Relaxed structures from a DFT study of these cases:
- the reaction [C4H9O3P]H* + Ru(EtCp)2 → [C4H9O3P]Ru(EtCp)* + EtCpH (Ru(EtCp)2 = bis(ethylcyclopentadienyl)ruthenium) at a full inhibitor layer of butylphosphonic acid (bound by BuPO3H2 + OH* → PC4H10O3* + H2O; 3.4 per nm²), less one molecule per cell, on amorphous SiO2 with 4.1 OH per nm²
- bis(ethylcyclopentadienyl)ruthenium adsorbed on a full inhibitor layer of butylphosphonic acid (bound by BuPO3H2 + OH* → PC4H10O3* + H2O; 3.4 per nm²), less one molecule per cell, on amorphous SiO2 with 4.1 OH per nm²
- the reaction O-H* + Ru(EtCp)2 → O-Ru(EtCp)* + EtCpH (Ru(EtCp)2 = bis(ethylcyclopentadienyl)ruthenium) at a full inhibitor layer of butylphosphonic acid (bound by BuPO3H2 + OH* → PC4H10O3* + H2O; 3.4 per nm²), less one molecule per cell, on amorphous SiO2 with 4.1 OH per nm²
- the reaction [C4H9O3P]H* + Ru(EtCp)2 → [C4H9O3P]Ru(EtCp)* + EtCpH (Ru(EtCp)2 = bis(ethylcyclopentadienyl)ruthenium) at a full inhibitor layer of butylphosphonic acid (bound by BuPO3H2 + OH* → PC4H10O3* + H2O; 3.4 per nm²) on amorphous SiO2 with 4.1 OH per nm²
- bis(ethylcyclopentadienyl)ruthenium adsorbed on a full inhibitor layer of butylphosphonic acid (bound by BuPO3H2 + OH* → PC4H10O3* + H2O; 3.4 per nm²) on amorphous SiO2 with 4.1 OH per nm²
- the reaction O-H* + Ru(EtCp)2 → O-Ru(EtCp)* + EtCpH (Ru(EtCp)2 = bis(ethylcyclopentadienyl)ruthenium) at a full inhibitor layer of butylphosphonic acid (bound by BuPO3H2 + OH* → PC4H10O3* + H2O; 3.4 per nm²) on amorphous SiO2 with 4.1 OH per nm²

They can include metastable forms and reference structures, such as a clean host or a free molecule. Learned potentials proposed many of the starting structures, and made any amorphous part.

A slab (C30H66O68P4RuSi29), relaxed in r2SCAN+rVV10 with the first 34 atoms held:
198
Lattice="12.0481 0 0 -0.1842 12.0409 0 0 0 30" pbc="T T F"
H 6.495 8.504 6
H 1.397 2.37 6.221
H 5.891 4.253 6.189
H 11.44 11.547 6.236
O 0.269 11.591 6.618
O 0.771 2.226 6.933
O 8.161 3.645 7.092
H 10.633 4.226 7.212
Si 6.606 3.958 7.436
Si 6.571 8.685 7.449
Si 0.771 0.764 7.654
O 7.192 10.182 7.744
H 2.94 4.14 7.884
Si 9.444 3.98 8.027
O 5.941 2.668 8.148
O 7.549 7.546 8.092
O 5.076 8.57 8.086
O 2.237 0.405 8.21
O 6.488 5.182 8.481
O 9.145 0.083 8.704
O 11.695 0.874 8.784
O 9.067 5.368 8.81
O 3.884 10.753 8.875
O 9.703 2.679 8.951
Si 7.654 6.183 8.968
Si 7.948 10.878 9.001
Si 3.326 0.06 9.346
Si 10.2 1.178 9.301
Si 4.285 9.267 9.312
O 8.806 9.659 9.647
O 2.968 8.441 9.835
O 6.863 11.426 10.101
O 5.329 9.28 10.562
O 2.308 11.819 10.685
Si 2.994 4.299 9.329
O 2.994 5.895 9.454
O 4.471 1.167 9.664
Si 5.354 2.526 9.663
O 4.361 3.748 9.985
O 1.783 3.606 10.159
O 7.337 6.457 10.528
Si 2.862 7.021 10.572
O 6.522 2.68 10.79
O 10.346 1.109 10.905
Si 9.196 9.492 11.218
O 1.428 6.797 11.301
O 10.679 10.043 11.468
O 11.734 3.28 11.597
O 4.155 7.017 11.562
Si 1.303 3.317 11.683
Si 7.094 11.497 11.706
O 9.038 3.18 11.801
O 9.019 7.985 11.753
Si 10.449 2.364 11.938
Si 4.988 8.383 11.916
O 7.912 0.892 12.003
Si 7.585 2.467 11.995
Si 7.688 7.076 11.975
Si 2.024 0.299 12.133
O 8.192 10.393 12.108
O 1.982 1.931 12.219
O 0.339 11.829 12.365
O 6.427 7.961 12.515
O 1.726 4.575 12.656
O 5.862 11.295 12.73
Si 1.193 6.117 12.756
Si 11.453 10.593 12.77
O 3.987 9.223 12.865
O 8.014 5.94 13.062
O 0.292 9.327 13.235
O 2.793 11.615 13.223
O 11.72 6.139 13.334
O 10.743 1.779 13.41
O 7.044 2.793 13.496
O 1.951 7.163 13.761
Si 3.375 10.274 13.933
O 10.427 11.191 13.905
Si 1.152 8.486 14.321
Si 10.225 0.654 14.429
Si 5.935 11.291 14.389
O 8.647 0.863 14.618
H 4.437 5.13 14.582
Si 8.535 5.69 14.571
O 5.09 5.838 14.614
H 7.972 10.355 14.566
O 9.127 4.2 14.684
Si 7.354 1.833 14.785
O 6.135 0.784 14.873
Si 11.312 6.525 14.875
O 2.256 9.528 14.853
O 7.089 10.311 14.941
O 4.545 10.693 14.941
H 3.292 2.189 15.023
O 9.724 6.753 14.95
H 1.712 0.304 15.174
O 0.046 7.888 15.35
H 9.429 4.067 15.627
O 7.342 6.017 15.639
O 11.889 5.338 15.836
O 10.908 0.929 15.868
C 1.816 0.971 16.037
H 1.018 1.706 15.954
C 3.144 1.702 15.992
P 5.824 5.923 16.032
H 5.656 8.284 15.953
H 3.987 1.034 16.161
O 7.447 2.645 16.193
H 3.33 7.299 16.255
H 0.108 10.65 16.524
C 5.421 7.524 16.705
H 3.173 2.474 16.765
O 5.465 4.793 16.917
H 3.779 9.703 16.988
O 9.913 4.451 17.131
C 3.947 7.563 17.122
P 11.366 4.745 17.224
C 1.652 0.138 17.307
P 10.961 0.351 17.349
C 0.176 11.347 17.366
H 2.314 11.49 17.388
H 5.424 3.252 17.548
O 0.236 3.52 17.453
O 9.534 11.481 17.539
P 7.136 2.016 17.638
H 6.089 7.691 17.556
H 8.613 11.944 17.611
O 7.427 0.555 17.667
H 2.386 8.913 17.691
C 3.482 8.91 17.676
H 11.789 2.685 17.817
O 5.623 2.332 17.875
H 1.794 5.863 17.869
H 3.782 6.785 17.871
H 11.367 6.936 18.081
H 1.696 0.792 18.184
O 11.07 1.498 18.296
H 9.169 8.733 18.344
H 0.139 10.752 18.282
H 8.765 6.056 18.404
H 9.137 2.839 18.521
C 11.76 5.983 18.453
H 7.828 3.99 18.721
C 8.092 2.934 18.814
C 1.212 6.066 18.774
C 8.259 6.792 19.013
C 8.474 8.205 18.982
H 1.461 7.093 19.064
C 4.011 9.222 19.067
H 5.1 9.246 19.078
H 3.66 4.742 19.158
H 11.167 5.751 19.343
H 6.883 10.739 19.306
H 3.657 10.196 19.413
H 1.287 4.104 19.648
H 3.692 8.467 19.792
C 1.646 5.11 19.881
C 7.584 8.829 19.918
C 7.23 6.531 19.97
H 10.644 10.152 19.982
C 3.158 5.08 20.068
C 7.432 10.301 20.148
H 8.421 10.769 20.116
C 7.9 2.414 20.239
H 6.823 5.563 20.223
H 8.08 1.333 20.257
H 3.55 6.072 20.31
C 6.82 7.779 20.528
H 6.866 2.567 20.569
H 0.196 10.089 20.734
H 9.887 2.926 20.843
H 1.16 5.41 20.816
H 11.835 7.703 20.841
C 11.237 10.504 20.83
H 11.317 11.59 20.765
H 3.442 4.405 20.877
Ru 8.918 7.474 20.994
C 8.865 3.101 21.199
H 8.705 4.184 21.159
H 6.06 7.911 21.283
H 5.691 10.291 21.446
C 6.723 10.649 21.45
C 11.03 7.559 21.546
H 10.827 5.326 21.631
H 6.695 11.729 21.6
C 10.496 6.301 21.959
C 10.587 10.074 22.14
C 10.324 8.603 22.228
H 7.229 10.194 22.305
H 9.643 10.609 22.278
C 8.722 2.603 22.63
H 8.899 1.525 22.69
C 9.452 6.554 22.899
H 7.717 2.793 23.014
H 11.229 10.371 22.979
C 9.349 7.969 23.065
H 9.433 3.093 23.298
H 8.851 5.808 23.397
H 8.651 8.481 23.711

A slab (C30H66O68P4RuSi29), relaxed in r2SCAN+rVV10 with the first 34 atoms held:
198
Lattice="12.0481 0 0 -0.1842 12.0409 0 0 0 30" pbc="T T F"
H 6.495 8.504 6
H 1.397 2.37 6.221
H 5.891 4.253 6.189
H 11.44 11.547 6.236
O 0.269 11.591 6.618
O 0.771 2.226 6.933
O 8.161 3.645 7.092
H 10.633 4.226 7.212
Si 6.606 3.958 7.436
Si 6.571 8.685 7.449
Si 0.771 0.764 7.654
O 7.192 10.182 7.744
H 2.94 4.14 7.884
Si 9.444 3.98 8.027
O 5.941 2.668 8.148
O 7.549 7.546 8.092
O 5.076 8.57 8.086
O 2.237 0.405 8.21
O 6.488 5.182 8.481
O 9.145 0.083 8.704
O 11.695 0.874 8.784
O 9.067 5.368 8.81
O 3.884 10.753 8.875
O 9.703 2.679 8.951
Si 7.654 6.183 8.968
Si 7.948 10.878 9.001
Si 3.326 0.06 9.346
Si 10.2 1.178 9.301
Si 4.285 9.267 9.312
O 8.806 9.659 9.647
O 2.968 8.441 9.835
O 6.863 11.426 10.101
O 5.329 9.28 10.562
O 2.308 11.819 10.685
Si 2.994 4.299 9.328
O 2.991 5.894 9.455
O 4.47 1.168 9.664
Si 5.353 2.527 9.661
O 4.362 3.75 9.984
O 1.787 3.601 10.16
O 7.333 6.458 10.525
Si 2.861 7.022 10.572
O 6.524 2.682 10.781
O 10.344 1.109 10.904
Si 9.193 9.492 11.221
O 1.427 6.799 11.3
O 10.678 10.034 11.485
O 11.736 3.279 11.588
O 4.154 7.018 11.563
Si 1.305 3.314 11.683
Si 7.092 11.502 11.706
O 9.039 3.185 11.788
O 9.016 7.984 11.753
Si 10.449 2.369 11.931
Si 4.989 8.382 11.918
O 7.91 0.898 12
Si 7.586 2.474 11.985
Si 7.688 7.072 11.972
Si 2.019 0.293 12.134
O 8.189 10.396 12.108
O 1.983 1.927 12.222
O 0.328 11.834 12.357
O 6.428 7.956 12.516
O 1.722 4.576 12.654
O 5.858 11.307 12.729
Si 1.187 6.118 12.753
Si 11.449 10.6 12.782
O 3.993 9.22 12.876
O 8.019 5.925 13.044
O 2.773 11.592 13.227
O 11.71 6.143 13.322
O 0.3 9.35 13.268
O 10.74 1.789 13.405
O 7.039 2.812 13.481
O 1.942 7.162 13.762
Si 3.373 10.264 13.947
O 10.419 11.206 13.91
Si 1.151 8.481 14.339
Si 10.213 0.672 14.425
Si 5.928 11.314 14.388
H 4.456 5.174 14.546
O 8.633 0.883 14.61
Si 8.537 5.66 14.552
O 5.008 5.959 14.639
H 7.974 10.398 14.579
O 9.158 4.18 14.658
Si 7.344 1.858 14.775
O 6.123 0.811 14.864
Si 11.303 6.513 14.868
O 2.273 9.504 14.885
O 7.088 10.345 14.946
O 4.544 10.707 14.944
H 3.271 2.166 14.999
O 9.713 6.734 14.95
H 1.655 0.308 15.111
O 0.035 7.875 15.353
H 9.454 4.044 15.602
O 7.323 5.934 15.602
O 11.885 5.315 15.811
H 5.699 8.329 15.837
O 10.88 0.961 15.867
H 0.989 1.7 15.933
C 1.775 0.951 15.99
C 3.114 1.665 15.959
P 5.807 5.981 16.022
H 3.948 0.984 16.121
O 7.438 2.692 16.171
H 0.022 10.637 16.463
H 3.15 2.423 16.744
C 5.597 7.625 16.67
H 3.431 7.676 16.775
O 5.396 4.882 16.924
O 9.927 4.415 17.128
C 1.616 0.086 17.238
P 11.381 4.713 17.203
P 10.933 0.358 17.336
H 6.451 7.803 17.331
H 4.22 9.973 17.284
C 0.124 11.321 17.313
H 2.263 11.416 17.276
O 0.255 3.487 17.413
C 4.291 7.827 17.439
H 5.391 3.332 17.501
O 9.487 11.514 17.522
P 7.102 2.083 17.619
H 8.577 11.992 17.602
O 7.391 0.623 17.667
O 5.584 2.405 17.819
H 11.808 2.661 17.796
H 1.845 5.842 17.846
H 1.7 0.711 18.133
H 11.418 6.903 18.058
C 4.221 9.214 18.071
H 4.222 7.064 18.22
H 0.094 10.716 18.222
O 11.08 1.486 18.298
H 8.81 6.148 18.298
H 9.2 8.833 18.291
C 11.8 5.946 18.429
H 2.079 9.217 18.423
H 7.89 4.069 18.639
H 9.074 2.771 18.676
H 5.133 9.376 18.653
C 8.02 3.002 18.83
C 1.253 6.017 18.752
C 8.276 6.875 18.894
C 8.482 8.291 18.891
C 3.009 9.387 18.975
H 1.494 7.034 19.072
H 3.742 4.82 19.18
H 6.86 10.813 19.196
H 11.208 5.722 19.322
H 2.966 10.393 19.396
H 1.385 4.026 19.559
C 1.686 5.038 19.84
C 7.207 6.595 19.801
H 3.035 8.676 19.806
C 7.548 8.896 19.797
H 10.592 10.218 19.927
H 6.794 5.622 20.024
C 3.188 5.076 20.087
C 7.374 10.361 20.05
H 8.358 10.839 20.075
C 7.558 2.613 20.241
H 7.568 1.521 20.335
H 6.52 2.928 20.38
H 3.513 6.073 20.4
C 6.764 7.833 20.357
H 10.407 2.892 20.45
H 0.141 10.1 20.678
H 11.307 11.627 20.725
H 1.149 5.281 20.765
H 11.769 7.733 20.793
C 11.195 10.542 20.778
H 3.479 4.373 20.87
Ru 8.855 7.532 20.899
H 5.975 7.948 21.084
H 8.471 4.305 21.214
C 8.437 3.216 21.336
H 5.574 10.31 21.265
C 6.603 10.671 21.327
H 9.833 1.56 21.439
C 9.852 2.651 21.359
C 10.954 7.597 21.488
H 6.56 11.746 21.505
H 10.725 5.366 21.566
C 10.4 6.343 21.892
C 10.531 10.115 22.082
H 10.416 3.036 22.211
C 10.247 8.647 22.162
H 7.072 10.196 22.192
H 9.594 10.663 22.22
H 7.956 3.027 22.302
C 9.345 6.606 22.816
H 11.173 10.398 22.927
C 9.253 8.022 22.982
H 8.728 5.866 23.302
H 8.551 8.541 23.617

A slab (C16H48O68P4Si29), relaxed in r2SCAN+rVV10 with the first 34 atoms held:
165
Lattice="12.0481 0 0 -0.1842 12.0409 0 0 0 30" pbc="T T F"
H 6.495 8.504 6
H 1.397 2.37 6.221
H 5.891 4.253 6.189
H 11.44 11.547 6.236
O 0.269 11.591 6.618
O 0.771 2.226 6.933
O 8.161 3.645 7.092
H 10.633 4.226 7.212
Si 6.606 3.958 7.436
Si 6.571 8.685 7.449
Si 0.771 0.764 7.654
O 7.192 10.182 7.744
H 2.94 4.14 7.884
Si 9.444 3.98 8.027
O 5.941 2.668 8.148
O 7.549 7.546 8.092
O 5.076 8.57 8.086
O 2.237 0.405 8.21
O 6.488 5.182 8.481
O 9.145 0.083 8.704
O 11.695 0.874 8.784
O 9.067 5.368 8.81
O 3.884 10.753 8.875
O 9.703 2.679 8.951
Si 7.654 6.183 8.968
Si 7.948 10.878 9.001
Si 3.326 0.06 9.346
Si 10.2 1.178 9.301
Si 4.285 9.267 9.312
O 8.806 9.659 9.647
O 2.968 8.441 9.835
O 6.863 11.426 10.101
O 5.329 9.28 10.562
O 2.308 11.819 10.685
Si 2.997 4.293 9.333
O 2.989 5.889 9.473
O 4.471 1.165 9.662
Si 5.355 2.522 9.659
O 4.367 3.746 9.987
O 1.789 3.591 10.16
O 7.32 6.466 10.516
Si 2.864 7.025 10.581
O 6.54 2.658 10.765
O 10.339 1.1 10.906
Si 9.195 9.489 11.218
O 1.429 6.816 11.314
O 10.678 10.028 11.488
O 11.734 3.261 11.59
O 4.157 7.022 11.575
Si 1.303 3.303 11.683
O 9.022 7.979 11.745
Si 7.09 11.499 11.703
O 9.042 3.17 11.804
Si 10.451 2.35 11.946
Si 4.989 8.392 11.921
O 7.918 0.885 12.029
Si 7.586 2.462 11.984
Si 7.686 7.08 11.956
Si 2.015 0.285 12.142
O 8.179 10.383 12.108
O 1.982 1.919 12.224
O 0.32 11.832 12.361
O 6.439 7.978 12.504
O 1.704 4.574 12.647
O 5.844 11.308 12.712
Si 1.175 6.112 12.753
Si 11.43 10.609 12.791
O 3.971 9.233 12.851
O 8.014 5.916 13.01
O 11.694 6.152 13.311
O 0.285 9.364 13.297
O 2.745 11.591 13.265
O 10.745 1.78 13.425
O 7.003 2.82 13.457
O 1.933 7.142 13.785
O 10.363 11.216 13.886
Si 3.371 10.254 13.955
Si 1.139 8.476 14.351
H 7.951 10.352 14.374
Si 5.927 11.318 14.369
Si 10.194 0.679 14.455
Si 8.507 5.664 14.525
O 8.635 0.995 14.682
O 9.117 4.185 14.67
Si 7.294 1.903 14.779
H 4.132 6.462 14.792
O 5.021 6.838 14.829
O 6.11 0.809 14.864
Si 11.276 6.511 14.856
O 9.683 6.739 14.927
O 2.287 9.468 14.893
O 7.144 10.398 14.896
O 4.567 10.672 14.934
O 0.015 7.863 15.356
O 7.247 5.928 15.518
H 9.406 4.074 15.62
O 11.845 5.304 15.796
H 1.415 11.771 15.812
O 10.915 0.843 15.896
O 7.279 2.803 16.133
P 5.862 6.369 16.099
H 3.642 1.126 16.23
H 6.709 8.548 16.317
H 1.198 1.192 16.685
C 1.733 0.244 16.772
H 11.423 10.364 16.8
O 5.172 5.304 16.86
C 3.201 0.529 17.028
C 6.244 7.844 17.016
H 4.246 8.654 16.972
O 9.868 4.492 17.136
H 3.596 11.65 17.108
P 11.332 4.732 17.198
H 5.15 3.748 17.34
P 10.618 0.38 17.398
O 0.155 3.475 17.426
O 9.016 11.801 17.442
H 8.346 0.304 17.633
P 6.788 2.404 17.605
O 5.279 2.803 17.643
H 5.701 10.537 17.59
H 1.788 6.103 17.678
H 7.012 7.556 17.741
C 5.041 8.487 17.708
C 11.53 11.032 17.662
H 11.665 2.668 17.796
O 7.008 0.957 17.873
C 0.942 11.438 17.884
H 3.33 1.089 17.956
H 11.319 6.914 18.036
H 1.536 10.525 18.001
O 10.866 1.538 18.301
H 7.607 4.492 18.346
C 11.785 5.99 18.393
C 5.399 9.822 18.36
H 4.643 7.795 18.457
H 11.139 10.493 18.53
C 1.244 6.179 18.627
H 8.715 3.182 18.693
C 7.663 3.47 18.727
H 4.494 10.235 18.817
H 1.017 11.985 18.829
H 3.898 5.387 19.02
H 1.41 7.199 18.989
H 7.454 9.445 18.97
H 1.702 4.175 19.26
H 11.278 5.73 19.328
C 6.497 9.73 19.411
C 1.826 5.193 19.635
C 3.296 5.461 19.928
H 6.644 10.699 19.89
C 7.108 3.377 20.149
H 6.056 3.679 20.159
H 6.248 8.999 20.186
H 3.438 6.462 20.345
H 7.139 2.337 20.491
H 1.246 5.258 20.563
H 3.688 4.742 20.65
H 7.885 5.287 20.747
H 8.949 3.939 21.098
C 7.9 4.254 21.111
C 7.358 4.199 22.532
H 6.321 4.54 22.568
H 7.384 3.178 22.92
H 7.939 4.828 23.208

A slab (C16H48O68P4Si29), relaxed in r2SCAN+rVV10 with the first 34 atoms held:
165
Lattice="12.0481 0 0 -0.1842 12.0409 0 0 0 30" pbc="T T F"
H 6.495 8.504 6
H 1.397 2.37 6.221
H 5.891 4.253 6.189
H 11.44 11.547 6.236
O 0.269 11.591 6.618
O 0.771 2.226 6.933
O 8.161 3.645 7.092
H 10.633 4.226 7.212
Si 6.606 3.958 7.436
Si 6.571 8.685 7.449
Si 0.771 0.764 7.654
O 7.192 10.182 7.744
H 2.94 4.14 7.884
Si 9.444 3.98 8.027
O 5.941 2.668 8.148
O 7.549 7.546 8.092
O 5.076 8.57 8.086
O 2.237 0.405 8.21
O 6.488 5.182 8.481
O 9.145 0.083 8.704
O 11.695 0.874 8.784
O 9.067 5.368 8.81
O 3.884 10.753 8.875
O 9.703 2.679 8.951
Si 7.654 6.183 8.968
Si 7.948 10.878 9.001
Si 3.326 0.06 9.346
Si 10.2 1.178 9.301
Si 4.285 9.267 9.312
O 8.806 9.659 9.647
O 2.968 8.441 9.835
O 6.863 11.426 10.101
O 5.329 9.28 10.562
O 2.308 11.819 10.685
Si 3.009 4.302 9.333
O 3.011 5.897 9.468
O 4.471 1.164 9.659
Si 5.36 2.516 9.666
O 4.379 3.747 9.988
O 1.798 3.616 10.163
O 7.322 6.45 10.524
Si 2.856 7.026 10.581
O 6.521 2.623 10.811
O 10.324 1.091 10.903
Si 9.195 9.468 11.209
O 1.416 6.814 11.296
O 10.688 9.998 11.426
O 11.716 3.273 11.538
O 4.139 7.034 11.583
Si 1.283 3.328 11.676
O 9.012 7.963 11.75
Si 7.091 11.48 11.706
O 9.03 3.159 11.793
Si 10.45 2.355 11.924
Si 4.978 8.397 11.921
Si 7.592 2.433 12.015
Si 7.68 7.057 11.97
Si 2.002 0.31 12.129
O 7.923 0.856 12.088
O 8.176 10.356 12.098
O 1.964 1.942 12.212
O 0.303 11.856 12.312
O 6.418 7.944 12.518
O 1.645 4.594 12.657
Si 11.43 10.612 12.718
O 5.841 11.279 12.706
Si 1.144 6.142 12.75
O 3.979 9.251 12.865
O 8.031 5.904 13.036
O 0.314 9.395 13.227
O 11.654 6.216 13.296
O 2.73 11.623 13.257
O 10.766 1.796 13.396
O 7.071 2.797 13.521
O 1.898 7.184 13.766
O 10.322 11.199 13.77
H 5.702 4.344 13.929
Si 3.364 10.295 13.95
O 5.312 5.213 14.125
Si 1.129 8.526 14.32
H 7.928 10.221 14.312
Si 10.31 0.65 14.426
Si 5.954 11.274 14.365
Si 8.53 5.666 14.557
O 9.215 4.216 14.685
O 8.801 1.024 14.836
Si 11.246 6.605 14.836
O 6.244 0.749 14.864
Si 7.406 1.858 14.854
O 2.267 9.521 14.881
O 7.135 10.289 14.852
O 4.553 10.722 14.935
O 9.65 6.794 14.958
H 4.1 7.412 15.042
H 5.741 8.074 14.966
O -0.024 7.961 15.319
H 9.59 3.987 15.57
P 5.678 5.779 15.562
O 7.272 5.874 15.575
C 5.064 7.452 15.558
O 11.288 0.611 15.701
O 11.808 5.408 15.778
O 7.274 2.788 16.163
O 1.139 1.943 16.668
O 5.162 4.995 16.698
H 0.921 10.909 16.774
H 4.441 9 16.891
P 0.063 0.966 16.998
C 4.908 8.015 16.976
O 10.422 3.803 17.095
H 6.923 8.746 17.128
H 1.061 3.24 17.248
H 4.998 3.47 17.229
P 11.56 4.781 17.213
H 4.224 7.375 17.541
H 3.113 0.632 17.633
P 6.749 2.342 17.642
O 5.194 2.553 17.564
C 0.458 11.439 17.613
O 0.855 4.185 17.663
C 6.227 8.151 17.73
H 3.225 10.947 17.737
H 10.7 2.355 17.798
H 6.682 7.161 17.854
H 11.613 10.879 17.902
O 7.135 0.972 17.994
H 10.251 6.566 18.004
O 11.073 1.461 18.055
H 7.208 4.597 18.118
H -0.073 6.901 18.178
C 11.208 6.134 18.321
C 2.892 11.819 18.314
H 8.503 3.539 18.676
C 7.418 3.664 18.65
C 1.457 11.579 18.773
H 5.648 9.813 18.993
H 5.047 0.146 19.14
C 6.038 8.799 19.094
H 1.323 0.345 19.442
H 1.418 10.662 19.37
C 4.019 0.021 19.482
H 6.982 8.862 19.639
H 5.338 8.224 19.707
C 11.146 5.691 19.785
H 10.452 4.849 19.884
H 3.736 0.931 20.019
H 5.732 3.703 19.998
C 6.825 3.714 20.057
H 0.081 5.319 20.086
H 6.951 5.849 20.242
H 3.805 11.232 20.194
H 9.707 7.155 20.422
H 7.116 2.818 20.615
H 11.374 7.68 20.565
C 10.71 6.821 20.71
C 7.277 4.965 20.803
H 8.371 4.998 20.812
H 5.659 5.018 22.245
C 6.751 5.034 22.229
C 10.72 6.403 22.174
H 10.044 5.563 22.348
H 11.719 6.092 22.484
H 7.077 5.947 22.731
H 7.101 4.183 22.818
H 10.407 7.221 22.824

A slab (C30H66O68P4RuSi29), relaxed in r2SCAN+rVV10 with the first 34 atoms held:
198
Lattice="12.0481 0 0 -0.1842 12.0409 0 0 0 30" pbc="T T F"
H 6.495 8.504 6
H 1.397 2.37 6.221
H 5.891 4.253 6.189
H 11.44 11.547 6.236
O 0.269 11.591 6.618
O 0.771 2.226 6.933
O 8.161 3.645 7.092
H 10.633 4.226 7.212
Si 6.606 3.958 7.436
Si 6.571 8.685 7.449
Si 0.771 0.764 7.654
O 7.192 10.182 7.744
H 2.94 4.14 7.884
Si 9.444 3.98 8.027
O 5.941 2.668 8.148
O 7.549 7.546 8.092
O 5.076 8.57 8.086
O 2.237 0.405 8.21
O 6.488 5.182 8.481
O 9.145 0.083 8.704
O 11.695 0.874 8.784
O 9.067 5.368 8.81
O 3.884 10.753 8.875
O 9.703 2.679 8.951
Si 7.654 6.183 8.968
Si 7.948 10.878 9.001
Si 3.326 0.06 9.346
Si 10.2 1.178 9.301
Si 4.285 9.267 9.312
O 8.806 9.659 9.647
O 2.968 8.441 9.835
O 6.863 11.426 10.101
O 5.329 9.28 10.562
O 2.308 11.819 10.685
Si 3.017 4.309 9.329
O 3.061 5.903 9.477
O 4.473 1.161 9.66
Si 5.364 2.512 9.667
O 4.37 3.734 9.995
O 1.783 3.657 10.153
O 7.277 6.487 10.497
Si 2.869 7.033 10.581
O 6.517 2.645 10.81
O 10.333 1.088 10.899
Si 9.225 9.454 11.191
O 1.413 6.813 11.263
O 10.731 9.958 11.375
O 11.709 3.291 11.528
O 4.134 7.059 11.614
O 9.039 3.168 11.737
Si 1.271 3.347 11.659
O 9.037 7.941 11.722
Si 7.122 11.447 11.757
Si 10.447 2.361 11.904
Si 7.676 7.083 11.931
Si 4.993 8.429 11.943
O 7.923 0.86 12.039
Si 7.608 2.433 11.993
Si 1.964 0.336 12.096
O 8.255 10.362 12.082
O 1.961 1.967 12.185
O 0.255 11.908 12.217
O 6.449 7.99 12.505
Si 11.458 10.62 12.646
O 1.631 4.611 12.652
Si 1.098 6.15 12.707
O 7.984 5.846 12.917
O 3.998 9.292 12.883
O 6.032 11.195 12.934
O 0.407 9.439 13.125
O 11.589 6.234 13.198
O 2.626 11.624 13.243
O 10.757 1.797 13.377
H 4.61 5.519 13.415
O 7.171 2.803 13.511
O 10.393 11.172 13.75
O 1.844 7.165 13.751
Si 3.33 10.337 13.933
O 5.063 6.078 14.059
Si 1.109 8.542 14.262
Si 10.322 0.616 14.376
Si 8.487 5.552 14.412
O 9.316 4.184 14.528
Si 5.971 11.308 14.628
Si 11.142 6.644 14.716
O 8.806 0.937 14.788
Si 7.461 1.867 14.83
O 6.211 0.876 14.945
O 9.534 6.747 14.856
O 2.261 9.494 14.87
O 4.417 10.908 14.929
O 11.913 8.012 15.187
O 5.175 3.92 15.409
H 9.65 3.952 15.425
P 5.58 5.34 15.356
O 7.148 5.604 15.374
O 6.929 10.494 15.566
O 11.32 0.625 15.664
O 11.734 5.487 15.699
H 8.957 9.844 15.787
H 2.964 6.511 15.858
H 7.442 7.725 16.015
O 1.073 2.356 16.131
O 7.625 2.809 16.157
H 5.202 7.348 16.605
H 1.977 11.891 16.58
P 0.277 1.227 16.705
C 4.923 6.294 16.712
H 9.998 8.702 16.661
C 9.032 9.229 16.682
H 5.276 3.04 16.791
H 3.175 5.031 16.771
C 3.402 6.101 16.772
C 7.862 8.291 16.824
H 3.783 9.571 16.856
H 4.978 0.055 16.963
H 1.036 3.489 16.981
O 10.378 3.855 17.036
P 11.472 4.88 17.129
H 0.572 10.973 17.111
C 1.117 11.908 17.26
O 5.61 2.579 17.613
O 0.787 4.322 17.591
H 5.399 5.913 17.622
C 4.392 9.986 17.642
H 10.889 2.429 17.727
P 7.189 2.651 17.673
Ru 6.597 9.925 17.716
C 4.897 11.331 17.715
H 9.365 12.027 17.693
O 11.464 1.641 17.946
H 7.386 5.059 17.883
H 1.666 6.619 17.876
H 11.644 7.113 17.934
H 10.001 6.488 18.006
C 2.742 6.742 17.988
H 2.922 7.819 17.992
C 8.853 9.997 17.971
H 10.706 10.975 18.099
C 11.049 6.238 18.216
C 7.591 8.069 18.183
H 3.373 1.382 18.279
C 9.656 11.194 18.335
O 7.807 1.518 18.372
C 7.61 4.187 18.501
H 8.694 4.158 18.629
H 6.987 7.285 18.615
C 1.771 0.006 18.714
C 4.821 9.338 18.833
H 1.91 2.155 18.858
C 8.22 9.144 18.901
H 2.22 11.182 18.939
C 5.59 11.51 18.93
C 2.556 1.283 18.999
H 4.625 8.314 19.106
H 6.284 0.368 19.234
H 2.943 5.047 19.314
C 3.163 6.117 19.312
H 0.718 11.991 19.378
H 4.234 6.232 19.506
C 5.551 10.272 19.641
H 5.852 4.514 19.722
C 11.246 5.91 19.696
C 9.541 11.62 19.789
C 6.902 4.236 19.861
H 0.249 5.666 19.874
H 10.301 0.488 19.961
H 10.676 5.011 19.956
H 8.192 9.286 19.97
H 8.502 11.844 20.035
H 2.636 6.574 20.153
H 6.89 3.231 20.298
H 11.381 7.964 20.31
C 3.119 1.301 20.413
H 7.659 6.179 20.403
H 9.767 7.294 20.405
H 9.912 10.845 20.467
H 3.773 0.441 20.58
H 3.706 2.204 20.593
C 10.821 7.065 20.594
C 7.571 5.182 20.849
H 8.597 4.842 21.022
H 6.591 7.995 20.958
C 5.99 10.084 21.059
H 2.319 1.263 21.158
H 6.983 10.52 21.201
H 4.935 8.241 21.503
C 5.948 8.646 21.553
H 5.32 10.693 21.678
H 5.802 5.621 22.023
C 11.033 6.763 22.07
C 6.825 5.265 22.172
H 0.038 6.565 22.283
H 10.464 5.881 22.374
H 6.766 4.282 22.645
H 6.279 8.58 22.59
H 10.717 7.598 22.698
H 7.316 5.946 22.87
